Relaxed surfaces of Hf4GaC2 (Cmcm)

Miller indices refer to the conventional cell with roughly a = 3.4 Å, b = 11.2 Å, c = 11.7 Å. A slab's termination, or an adsorbate's site, needn't be the most stable one. Unless it was free, the lattice is the bulk crystal's, which may come from another functional.

A (001) slab (4 C, 2 Ga and 8 Hf atoms), relaxed in r2SCAN with the first 7 atoms held:
14
Lattice="3.3708 0 0 1.6854 5.592 0 0 0 25.0109" pbc="T T F"
Ga 1.685 4.283 6.121
Hf 1.685 0.866 6.417
Hf 3.371 2.956 7.888
C 1.685 1.51 8.5
Hf 0 0 9.169
C 3.371 4.073 9.866
Hf 1.685 2.666 10.423
Ga 3.371 1.224 12.099
Hf 3.371 4.729 12.082
Hf 1.685 2.706 13.729
C 3.371 4.094 14.353
Hf 3.371 0.042 14.964
C 1.685 1.604 15.697
Hf 3.371 2.958 16.246

A (001) slab (4 C, 2 Ga and 8 Hf atoms), relaxed in r2SCAN with the first 7 atoms held:
14
Lattice="3.3708 0 0 1.6854 5.592 0 0 0 25.0109" pbc="T T F"
Hf 3.371 2.952 6.262
C 1.685 1.596 6.81
Hf 3.371 0.037 7.545
C 3.371 4.087 8.156
Hf 1.685 2.699 8.78
Ga 3.371 1.227 10.423
Hf 3.371 4.723 10.423
Hf 1.685 2.673 12.1
C 3.371 4.069 12.641
Hf 3.371 0.021 13.311
C 1.685 1.518 14.012
Hf 3.371 2.968 14.626
Hf 1.685 0.871 16.09
Ga 1.685 4.291 16.394

A (001) slab with H added as an adsorbate (12 C, 6 Ga, 1 H and 24 Hf atoms), relaxed in r2SCAN with the first 21 atoms held:
43
Lattice="5.0561 5.592 0 -5.0561 5.592 0 0 0 25.0109" pbc="T T F"
Ga -1.685 4.283 6.121
Ga 1.685 4.283 6.121
Ga 0 9.875 6.121
Hf -3.371 6.458 6.417
Hf 0 6.458 6.417
Hf 3.371 6.458 6.417
Hf 0 2.956 7.888
Hf -1.685 8.548 7.888
Hf 1.685 8.548 7.888
C -3.371 7.102 8.5
C 0 7.102 8.5
C 3.371 7.102 8.5
Hf 0 0 9.169
Hf -1.685 5.592 9.169
Hf 1.685 5.592 9.169
C -3.371 4.073 9.866
C 0 4.073 9.866
C 3.371 4.073 9.866
Hf -1.685 2.666 10.423
Hf 1.685 2.666 10.423
Hf 0 8.258 10.423
Ga -0.004 1.213 12.087
Hf -3.371 4.716 12.086
Hf 0.006 4.728 12.083
Hf 3.365 4.728 12.083
Ga -1.681 6.805 12.087
Ga 1.685 6.823 12.094
Hf -1.683 2.691 13.736
Hf 1.685 2.688 13.706
Hf -0.002 8.283 13.736
C 0.006 4.083 14.346
C 3.365 4.083 14.346
C -3.371 4.08 14.361
Hf 0.001 0.044 14.959
Hf -1.686 5.636 14.959
Hf 1.685 5.596 14.97
C -3.371 7.192 15.681
C 0.003 7.165 15.713
C 3.368 7.165 15.713
Hf 0.015 2.961 16.226
Hf -1.7 8.553 16.226
Hf 1.685 8.511 16.25
H 1.685 4.274 16.71

A (001) slab with H added as an adsorbate (12 C, 6 Ga, 1 H and 24 Hf atoms), relaxed in r2SCAN with the first 21 atoms held:
43
Lattice="5.0561 5.592 0 -5.0561 5.592 0 0 0 25.0109" pbc="T T F"
Hf 0 2.952 6.262
Hf -1.685 8.544 6.262
Hf 1.685 8.544 6.262
C -3.371 7.188 6.81
C 0 7.188 6.81
C 3.371 7.188 6.81
Hf 0 0.037 7.545
Hf -1.685 5.629 7.545
Hf 1.685 5.629 7.545
C -3.371 4.087 8.156
C 0 4.087 8.156
C 3.371 4.087 8.156
Hf -1.685 2.699 8.78
Hf 1.685 2.699 8.78
Hf 0 8.291 8.78
Ga 0 1.227 10.423
Hf -3.371 4.723 10.423
Hf 0 4.723 10.423
Hf 3.371 4.723 10.423
Ga -1.685 6.819 10.423
Ga 1.685 6.819 10.423
Hf -1.685 2.666 12.108
Hf 1.688 2.675 12.104
Hf -0.003 8.267 12.104
C -3.373 4.065 12.642
C 0.003 4.065 12.642
C 3.371 4.079 12.628
Hf 0.003 0.014 13.312
Hf -1.685 5.601 13.285
Hf 1.683 5.606 13.311
C -3.356 7.106 14.008
C -0.015 7.106 14.008
C 3.371 7.104 14.027
Hf 0.009 2.961 14.634
Hf -1.685 8.573 14.639
Hf 1.677 8.553 14.634
Hf -3.347 6.42 16.067
Hf -0.024 6.42 16.067
Hf 3.371 6.493 16.118
Ga 1.684 4.342 16.346
Ga 0.002 9.934 16.346
Ga -1.686 4.254 16.401
H -1.685 7.488 16.421
